Relaxed structures: TaNb3Fe8

In TaNb3Fe8, one Fe atom in 32 (site 2 of 4) was replaced by Al, Mn or Co. All runs used one cell of 48 atoms, in which the atoms and the lattice relaxed.

TaNb3Fe8 (R3m), spin-polarized, relaxed in r2SCAN:
{"group": "R3m", "cell": {"a": 4.868, "c": 23.844}, "sites": [["Fe", "3a", 0, 0, 0.1881], ["Fe", "3a", 0, 0, 0.6881], ["Fe", "9b", 0.0004, 0.5002, 0.9385], ["Fe", "9b", 0.1668, 0.3336, 0.7711], ["Nb", "3a", 0, 0, 0.3762], ["Nb", "3a", 0, 0, 0.5006], ["Nb", "3a", 0, 0, 0.8751], ["Ta", "3a", 0, 0, 0.0005]]}

TaNb3Fe8 (R3m), spin-polarized, relaxed in PBEsol:
{"group": "R3m", "cell": {"a": 4.73, "c": 23.172}, "sites": [["Fe", "3a", 0, 0, 0.1881], ["Fe", "3a", 0, 0, 0.688], ["Fe", "9b", 0.0002, 0.5001, 0.9383], ["Fe", "9b", 0.1672, 0.3344, 0.7713], ["Nb", "3a", 0, 0, 0.3759], ["Nb", "3a", 0, 0, 0.5008], ["Nb", "3a", 0, 0, 0.8753], ["Ta", "3a", 0, 0, 0.0004]]}

Al substituting for Fe (site 2 of 4) in TaNb3Fe8 (R3m), 1 in 32, spin-polarized, relaxed in r2SCAN:
{"group": "R3m", "cell": {"a": 9.735, "c": 23.905}, "sites": [["Al", "3a", 0, 0, 0.1881], ["Fe", "3a", 0, 0, 0.6881], ["Fe", "9b", 0, 0.5, 0.6881], ["Fe", "9b", 0.0836, 0.1672, 0.103], ["Fe", "9b", 0.0838, 0.1675, 0.605], ["Fe", "9b", 0.1667, 0.3334, 0.5214], ["Fe", "9b", 0.1673, 0.0836, 0.2731], ["Fe", "9b", 0.1674, 0.0837, 0.7712], ["Fe", "18c", 0.0001, 0.2498, 0.4377], ["Fe", "18c", 0.0837, 0.4169, 0.6051], ["Nb", "3a", 0, 0, 0.3764], ["Nb", "3a", 0, 0, 0.5006], ["Nb", "3a", 0, 0, 0.8752], ["Nb", "9b", 0.0016, 0.5008, 0.5005], ["Nb", "9b", 0.1667, 0.3334, 0.7096], ["Nb", "9b", 0.1676, 0.3353, 0.2087], ["Ta", "3a", 0, 0, 0.0004], ["Ta", "9b", 0.0007, 0.5004, 0.0003]]}

Al substituting for Fe (site 2 of 4) in TaNb3Fe8 (R3m), 1 in 32, spin-polarized, relaxed in PBEsol:
{"group": "R3m", "cell": {"a": 9.482, "c": 23.24}, "sites": [["Al", "3a", 0, 0, 0.1882], ["Fe", "3a", 0, 0, 0.688], ["Fe", "9b", 0.0001, 0.5, 0.1881], ["Fe", "9b", 0.0001, 0.5001, 0.688], ["Fe", "9b", 0.0832, 0.1665, 0.6049], ["Fe", "9b", 0.0845, 0.1689, 0.1033], ["Fe", "9b", 0.1668, 0.0834, 0.7714], ["Fe", "9b", 0.1693, 0.0847, 0.273], ["Fe", "18c", 0.0005, 0.2504, 0.4379], ["Fe", "18c", 0.0833, 0.4165, 0.605], ["Nb", "3a", 0, 0, 0.3765], ["Nb", "3a", 0, 0, 0.5007], ["Nb", "3a", 0, 0, 0.8754], ["Nb", "9b", 0.0025, 0.5013, 0.5002], ["Nb", "9b", 0.1667, 0.3334, 0.7089], ["Nb", "9b", 0.168, 0.336, 0.2091], ["Ta", "3a", 0, 0, 0], ["Ta", "9b", 0.0002, 0.5001, 0.0008]]}

Mn substituting for Fe (site 2 of 4) in TaNb3Fe8 (R3m), 1 in 32, spin-polarized, relaxed in r2SCAN:
{"group": "R3m", "cell": {"a": 9.731, "c": 23.88}, "sites": [["Fe", "3a", 0, 0, 0.6881], ["Fe", "9b", 0, 0.5, 0.1881], ["Fe", "9b", 0, 0.5, 0.6881], ["Fe", "9b", 0.0831, 0.1663, 0.1038], ["Fe", "9b", 0.0834, 0.1668, 0.605], ["Fe", "9b", 0.1663, 0.0831, 0.2723], ["Fe", "9b", 0.1668, 0.0834, 0.7711], ["Fe", "18c", 0, 0.2502, 0.4379], ["Fe", "18c", 0.0833, 0.4165, 0.605], ["Mn", "3a", 0, 0, 0.188], ["Nb", "3a", 0, 0, 0.3766], ["Nb", "3a", 0, 0, 0.5006], ["Nb", "3a", 0, 0, 0.875], ["Nb", "9b", 0.0002, 0.5001, 0.3759], ["Nb", "9b", 0.0014, 0.5007, 0.8754], ["Nb", "9b", 0.1675, 0.3349, 0.8338], ["Ta", "3a", 0, 0, 0.0001], ["Ta", "9b", 0.0003, 0.5002, 0.0007]]}

Mn substituting for Fe (site 2 of 4) in TaNb3Fe8 (R3m), 1 in 32, spin-polarized, relaxed in PBEsol:
{"group": "R3m", "cell": {"a": 9.463, "c": 23.161}, "sites": [["Fe", "3a", 0, 0, 0.688], ["Fe", "9b", 0.0832, 0.1665, 0.1049], ["Fe", "9b", 0.0834, 0.1669, 0.6051], ["Fe", "9b", 0.1667, 0.3334, 0.5214], ["Fe", "9b", 0.1667, 0.3334, 0.0213], ["Fe", "9b", 0.1668, 0.0834, 0.2713], ["Fe", "9b", 0.1674, 0.0837, 0.7712], ["Fe", "18c", 0.0004, 0.2502, 0.4379], ["Fe", "18c", "1/12", 0.4167, 0.605], ["Mn", "3a", 0, 0, 0.188], ["Nb", "3a", 0, 0, 0.3756], ["Nb", "3a", 0, 0, 0.5005], ["Nb", "3a", 0, 0, 0.8755], ["Nb", "9b", 0.001, 0.5005, 0.501], ["Nb", "9b", 0.1668, 0.3336, 0.7094], ["Nb", "9b", 0.1671, 0.3343, 0.2084], ["Ta", "3a", 0, 0, 0.0007], ["Ta", "9b", 0.0001, 0.5001, 0.0003]]}

Co substituting for Fe (site 2 of 4) in TaNb3Fe8 (R3m), 1 in 32, spin-polarized, relaxed in r2SCAN:
{"group": "R3m", "cell": {"a": 9.738, "c": 23.823}, "sites": [["Co", "3a", 0, 0, 0.1881], ["Fe", "3a", 0, 0, 0.6881], ["Fe", "9b", 0.0832, 0.1665, 0.1048], ["Fe", "9b", 0.0834, 0.1669, 0.6051], ["Fe", "9b", 0.1664, 0.0832, 0.2714], ["Fe", "9b", 0.1667, 0.3334, 0.0214], ["Fe", "9b", 0.1667, 0.3334, 0.5215], ["Fe", "9b", 0.1668, 0.0834, 0.771], ["Fe", "18c", 0.0003, 0.2501, 0.4377], ["Fe", "18c", 0.0836, 0.4166, 0.6052], ["Nb", "3a", 0, 0, 0.3758], ["Nb", "3a", 0, 0, 0.5006], ["Nb", "3a", 0, 0, 0.8751], ["Nb", "9b", 0.0001, 0.5, 0.3765], ["Nb", "9b", 0.0007, 0.5003, 0.5008], ["Nb", "9b", 0.167, 0.334, 0.2082], ["Ta", "3a", 0, 0, 0.001], ["Ta", "9b", 0.1667, 0.3334, 0.3336]]}

Co substituting for Fe (site 2 of 4) in TaNb3Fe8 (R3m), 1 in 32, spin-polarized, relaxed in PBEsol:
{"group": "R3m", "cell": {"a": 9.451, "c": 23.206}, "sites": [["Co", "3a", 0, 0, 0.1881], ["Fe", "3a", 0, 0, 0.688], ["Fe", "9b", 0, 0.5, 0.688], ["Fe", "9b", 0, 0.5, 0.1881], ["Fe", "9b", 0.0831, 0.1662, 0.1043], ["Fe", "9b", 0.0833, 0.1667, 0.6049], ["Fe", "9b", 0.1666, 0.0833, 0.272], ["Fe", "9b", 0.167, 0.0835, 0.7713], ["Fe", "18c", 0, 0.2501, 0.9382], ["Fe", "18c", 0.0004, 0.2502, 0.438], ["Nb", "3a", 0, 0, 0.376], ["Nb", "3a", 0, 0, 0.5008], ["Nb", "3a", 0, 0, 0.8753], ["Nb", "9b", 0.0014, 0.5007, 0.8757], ["Nb", "9b", 0.1667, 0.3334, 0.7091], ["Nb", "9b", 0.1673, 0.3347, 0.8337], ["Ta", "3a", 0, 0, 0.0004], ["Ta", "9b", 0.0002, 0.5001, 0.0006]]}
